Relaxed surfaces of Ti2FeCoSb2 (R3m)

Miller indices refer to the conventional cell with roughly a = 4.2 Å, c = 20.4 Å. A slab's termination, or an adsorbate's site, needn't be the most stable one. Unless it was free, the lattice is the bulk crystal's, which may come from another functional.

A (11-20) slab (5 Co, 5 Fe, 10 Sb and 10 Ti atoms, net moment 4.8 μB), relaxed in r2SCAN:
30
Lattice="7.2786 0 0 -2.3919 6.8197 0 0 0 23.045" pbc="T T F"
Sb -0.006 5.015 7.207
Fe 2.491 0.807 7.259
Sb 4.942 1.72 7.267
Ti 2.42 3.45 7.485
Co 4.818 4.3 7.491
Ti 4.837 6.785 7.531
Ti 3.608 0.014 9.437
Co 6.101 0.831 9.445
Sb 1.196 1.71 9.438
Ti 6.037 3.437 9.437
Fe 1.23 4.263 9.4
Sb 3.615 5.129 9.522
Ti 0.013 0.013 11.523
Fe 2.437 0.852 11.523
Sb 4.857 1.712 11.523
Ti 2.422 3.376 11.523
Co 4.871 4.266 11.523
Sb -0.006 5.105 11.523
Sb 3.615 5.129 13.523
Ti 3.608 0.014 13.608
Co 6.101 0.831 13.6
Sb 1.196 1.71 13.607
Ti 6.037 3.437 13.608
Fe 1.23 4.263 13.645
Ti 4.837 6.785 15.514
Ti 2.42 3.45 15.56
Co 4.818 4.3 15.554
Fe 2.491 0.807 15.786
Sb 4.942 1.72 15.778
Sb -0.006 5.015 15.838

A (11-20) slab with O added as an adsorbate (5 Co, 5 Fe, 1 O, 10 Sb and 10 Ti atoms, net moment 7.1 μB), relaxed in r2SCAN with the first 18 atoms held:
31
Lattice="-2.3919 6.8197 0 -7.2786 0 0 0 0 23.045" pbc="T T F"
Fe -4.788 0.807 6.009
Sb -2.337 1.72 6.017
Sb -7.284 5.015 5.957
Ti -4.858 3.45 6.235
Co -2.46 4.3 6.241
Ti -2.442 6.785 6.281
Fe -6.049 4.263 8.15
Ti -3.671 0.014 8.187
Co -1.178 0.831 8.195
Sb -6.082 1.71 8.188
Ti -1.242 3.437 8.187
Sb -3.664 5.129 8.272
Ti -7.266 0.013 10.273
Fe -4.841 0.852 10.273
Sb -2.421 1.712 10.273
Ti -4.857 3.376 10.273
Co -2.407 4.266 10.273
Sb -7.285 5.105 10.273
Sb -3.644 5.12 12.197
Ti -1.215 3.4 12.337
Ti -3.67 0.042 12.408
Co -1.228 0.818 12.378
Fe -6.042 4.292 12.409
Sb -6.108 1.712 12.453
Co -2.399 4.254 14.28
Ti -2.731 6.636 14.417
Sb -2.425 1.744 14.512
Ti -4.743 3.805 14.482
Sb -7.316 5.113 14.515
Fe -4.894 0.906 14.653
O -3.737 5.243 15.288
